Relaxed structures from a DFT study of OH adsorbed on Mo(110)

They can include metastable forms and reference structures, such as a clean host or a free molecule. Learned potentials proposed many of the starting structures, and made any amorphous part.

A slab (HMo64O), relaxed in rev-vdW-DF2 with the first 32 atoms held:
66
Lattice="10.9074 0 0 -3.6358 10.2836 0 0 0 22.5" pbc="T T F"
Mo 0 0 6
Mo 2.727 0 6
Mo 5.454 0 6
Mo 8.181 0 6
Mo -0.909 2.571 6
Mo 1.818 2.571 6
Mo 4.545 2.571 6
Mo 7.272 2.571 6
Mo -1.818 5.142 6
Mo 0.909 5.142 6
Mo 3.636 5.142 6
Mo 6.363 5.142 6
Mo -2.727 7.713 6
Mo 0 7.713 6
Mo 2.727 7.713 6
Mo 5.454 7.713 6
Mo 0.909 1.285 8.226
Mo 3.636 1.285 8.226
Mo 6.363 1.285 8.226
Mo 9.089 1.285 8.226
Mo 0 3.856 8.226
Mo 2.727 3.856 8.226
Mo 5.454 3.856 8.226
Mo 8.181 3.856 8.226
Mo -0.909 6.427 8.226
Mo 1.818 6.427 8.226
Mo 4.545 6.427 8.226
Mo 7.272 6.427 8.226
Mo -1.818 8.998 8.226
Mo 0.909 8.998 8.226
Mo 3.636 8.998 8.226
Mo 6.363 8.998 8.226
Mo 4.548 2.556 10.448
Mo -2.711 7.714 10.448
Mo 2.721 7.717 10.445
Mo 2.725 0.001 10.464
Mo 1.821 2.571 10.464
Mo 7.268 2.567 10.462
Mo 9.997 2.572 10.456
Mo -1.816 5.147 10.462
Mo 0.911 5.145 10.46
Mo 3.645 5.137 10.476
Mo 6.364 5.141 10.483
Mo 0.002 7.714 10.461
Mo 5.461 7.706 10.477
Mo -3.635 10.281 10.464
Mo 1.817 10.281 10.461
Mo 4.543 10.281 10.459
Mo 0.918 1.279 12.597
Mo 3.646 1.29 12.604
Mo 6.349 1.33 12.605
Mo 9.095 1.274 12.605
Mo 2.713 3.845 12.587
Mo 5.505 3.827 12.647
Mo 8.265 3.796 12.599
Mo 0.013 3.855 12.605
Mo -0.955 6.426 12.605
Mo 1.834 6.416 12.603
Mo 7.317 6.389 12.647
Mo 4.453 6.492 12.627
Mo -1.819 8.988 12.604
Mo 0.912 8.996 12.586
Mo 3.652 8.987 12.603
Mo 6.368 9.015 12.587
O 5.776 5.557 14.03
H 5.709 5.606 15

A slab (HMo64O), relaxed in rev-vdW-DF2 with the first 32 atoms held:
66
Lattice="10.9074 0 0 -3.6358 10.2836 0 0 0 22.5" pbc="T T F"
Mo 0 0 6
Mo 2.727 0 6
Mo 5.454 0 6
Mo 8.181 0 6
Mo -0.909 2.571 6
Mo 1.818 2.571 6
Mo 4.545 2.571 6
Mo 7.272 2.571 6
Mo -1.818 5.142 6
Mo 0.909 5.142 6
Mo 3.636 5.142 6
Mo 6.363 5.142 6
Mo -2.727 7.713 6
Mo 0 7.713 6
Mo 2.727 7.713 6
Mo 5.454 7.713 6
Mo 0.909 1.285 8.226
Mo 3.636 1.285 8.226
Mo 6.363 1.285 8.226
Mo 9.089 1.285 8.226
Mo 0 3.856 8.226
Mo 2.727 3.856 8.226
Mo 5.454 3.856 8.226
Mo 8.181 3.856 8.226
Mo -0.909 6.427 8.226
Mo 1.818 6.427 8.226
Mo 4.545 6.427 8.226
Mo 7.272 6.427 8.226
Mo -1.818 8.998 8.226
Mo 0.909 8.998 8.226
Mo 3.636 8.998 8.226
Mo 6.363 8.998 8.226
Mo -0.903 2.567 10.445
Mo 4.529 2.57 10.448
Mo -2.731 7.728 10.449
Mo 0.001 0.002 10.46
Mo 5.453 0.003 10.463
Mo 8.183 0.003 10.459
Mo 1.816 2.57 10.461
Mo 7.264 2.577 10.476
Mo 0.907 5.139 10.459
Mo 3.633 5.136 10.462
Mo 6.361 5.142 10.484
Mo 9.081 5.146 10.477
Mo -0.003 7.713 10.464
Mo 2.729 7.711 10.456
Mo 5.458 7.716 10.463
Mo -0.907 10.282 10.463
Mo 0.906 1.288 12.586
Mo 3.637 1.297 12.605
Mo 6.357 1.268 12.585
Mo 9.073 1.297 12.602
Mo 8.272 3.792 12.627
Mo -0.017 3.867 12.604
Mo 2.772 3.857 12.605
Mo 5.408 3.896 12.647
Mo -0.895 6.438 12.586
Mo 1.806 6.429 12.603
Mo 4.461 6.487 12.599
Mo 7.221 6.455 12.649
Mo -1.828 8.994 12.603
Mo 0.899 9.005 12.597
Mo 3.629 9.009 12.604
Mo 6.376 8.953 12.604
O 6.946 4.722 14.032
H 7.017 4.671 15.003

A slab (HMo64O), relaxed in rev-vdW-DF2 with the first 32 atoms held:
66
Lattice="10.9074 0 0 -3.6358 10.2836 0 0 0 22.5" pbc="T T F"
Mo 0 0 6
Mo 2.727 0 6
Mo 5.454 0 6
Mo 8.181 0 6
Mo -0.909 2.571 6
Mo 1.818 2.571 6
Mo 4.545 2.571 6
Mo 7.272 2.571 6
Mo -1.818 5.142 6
Mo 0.909 5.142 6
Mo 3.636 5.142 6
Mo 6.363 5.142 6
Mo -2.727 7.713 6
Mo 0 7.713 6
Mo 2.727 7.713 6
Mo 5.454 7.713 6
Mo 0.909 1.285 8.226
Mo 3.636 1.285 8.226
Mo 6.363 1.285 8.226
Mo 9.089 1.285 8.226
Mo 0 3.856 8.226
Mo 2.727 3.856 8.226
Mo 5.454 3.856 8.226
Mo 8.181 3.856 8.226
Mo -0.909 6.427 8.226
Mo 1.818 6.427 8.226
Mo 4.545 6.427 8.226
Mo 7.272 6.427 8.226
Mo -1.818 8.998 8.226
Mo 0.909 8.998 8.226
Mo 3.636 8.998 8.226
Mo 6.363 8.998 8.226
Mo 2.725 7.71 10.443
Mo 2.73 -0.001 10.46
Mo -0.909 2.57 10.464
Mo 1.821 2.569 10.463
Mo 4.547 2.569 10.46
Mo 7.269 2.574 10.465
Mo 0.91 5.142 10.466
Mo 3.639 5.138 10.464
Mo 6.361 5.145 10.46
Mo 9.087 5.144 10.463
Mo -0.004 7.715 10.464
Mo 5.427 7.73 10.477
Mo 8.178 7.714 10.459
Mo -3.631 10.282 10.465
Mo 1.843 10.264 10.476
Mo 4.543 10.281 10.454
Mo 0.924 1.283 12.606
Mo 3.627 1.295 12.596
Mo 6.381 1.298 12.576
Mo 9.108 1.311 12.581
Mo 2.735 3.843 12.604
Mo 0 3.856 12.597
Mo 5.455 3.857 12.596
Mo 8.174 3.868 12.605
Mo -0.923 6.431 12.603
Mo 1.803 6.405 12.574
Mo 4.533 6.421 12.577
Mo 7.285 6.421 12.596
Mo -1.817 8.999 12.597
Mo 0.912 8.984 12.577
Mo 6.373 9.018 12.575
Mo 3.643 9.009 12.844
O 3.638 8.942 14.768
H 4.12 9.595 15.306
